Relaxed crystal structures

Rb2Bi2(SeO3)3F2 (Cm), relaxed in r2SCAN:
{"group": "Cm", "cell": {"a": 13.19, "b": 5.972, "c": 7.719, "beta": 92.92}, "sites": [["Rb", "2a", 0, 0, 0], ["Rb", "2a", 0.4247, 0, 0.3419], ["Bi", "2a", 0.1152, 0, 0.5227], ["Bi", "2a", 0.7115, 0, 0.1821], ["Se", "2a", 0.3089, 0, 0.8972], ["Se", "2a", 0.6117, 0, 0.7497], ["Se", "2a", 0.8433, 0, 0.5622], ["O", "2a", 0.1878, 0, 0.8135], ["O", "2a", 0.5844, 0, 0.9633], ["O", "2a", 0.9416, 0, 0.4245], ["O", "4b", 0.0379, 0.2849, 0.6682], ["O", "4b", 0.2723, 0.2842, 0.4774], ["O", "4b", 0.3093, 0.2236, 0.0357], ["F", "4b", 0.0974, 0.2523, 0.2668]]}

Cs6AuBiF2 (Fm-3m), relaxed in r2SCAN:
{"group": "Fm-3m", "cell": {"a": 11.797}, "sites": [["Cs", "24d", 0, 0.25, 0.25], ["Au", "4b", 0.5, 0.5, 0.5], ["Bi", "4a", 0, 0, 0], ["F", "8c", 0.25, 0.25, 0.25]]}

Cs6AuBiF (F-43m), relaxed in r2SCAN:
{"group": "F-43m", "cell": {"a": 12.047}, "sites": [["Cs", "24f", 0.2426, 0, 0], ["Au", "4d", 0.75, 0.75, 0.75], ["Bi", "4c", 0.25, 0.25, 0.25], ["F", "4a", 0, 0, 0]]}

Cs6BiTeF (F-43m), relaxed in r2SCAN:
{"group": "F-43m", "cell": {"a": 11.809}, "sites": [["Cs", "24f", 0.244, 0, 0], ["Te", "4d", 0.75, 0.75, 0.75], ["Bi", "4c", 0.25, 0.25, 0.25], ["F", "4a", 0, 0, 0]]}

Cs6HgBiF2 (Fm-3m), relaxed in r2SCAN:
{"group": "Fm-3m", "cell": {"a": 11.905}, "sites": [["Cs", "24d", 0, 0.25, 0.25], ["Hg", "4b", 0.5, 0.5, 0.5], ["Bi", "4a", 0, 0, 0], ["F", "8c", 0.25, 0.25, 0.25]]}

Cs13Bi3F4 (Im-3m), relaxed in r2SCAN:
{"group": "Im-3m", "cell": {"a": 12.035}, "sites": [["Cs", "24h", 0, 0.2683, 0.2683], ["Cs", "2a", 0, 0, 0], ["Bi", "6b", 0, 0.5, 0.5], ["F", "8c", 0.25, 0.25, 0.25]]}

Cs6HgBiF2 (Fm-3m), relaxed in PBEsol:
{"group": "Fm-3m", "cell": {"a": 11.724}, "sites": [["Cs", "24d", 0, 0.25, 0.25], ["Hg", "4b", 0.5, 0.5, 0.5], ["Bi", "4a", 0, 0, 0], ["F", "8c", 0.25, 0.25, 0.25]]}
